Relaxed crystal structures

Ba3Rh7B2 (R-3m), relaxed in r2SCAN:
{"group": "R-3m", "cell": {"a": 5.632, "c": 22.891}, "sites": [["Ba", "3a", 0, 0, 0], ["Ba", "6c", 0, 0, 0.1446], ["Rh", "3b", 0, 0, 0.5], ["Rh", "18h", 0.1603, 0.8397, 0.3966], ["B", "6c", 0, 0, 0.3304]]}

Ti3MoB4 (Pm), relaxed in r2SCAN:
{"group": "Pm", "cell": {"a": 6.435, "b": 3.059, "c": 4.516, "beta": 110.82}, "sites": [["Mo", "1a", 0.073, 0, 0.292], ["Ti", "1a", 0.5761, 0, 0.2905], ["Ti", "1b", 0.9322, 0.5, 0.706], ["Ti", "1b", 0.4281, 0.5, 0.7105], ["B", "1a", 0.2238, 0, 0.8826], ["B", "1a", 0.7247, 0, 0.8846], ["B", "1b", 0.7839, 0.5, 0.1222], ["B", "1b", 0.2807, 0.5, 0.1193]]}
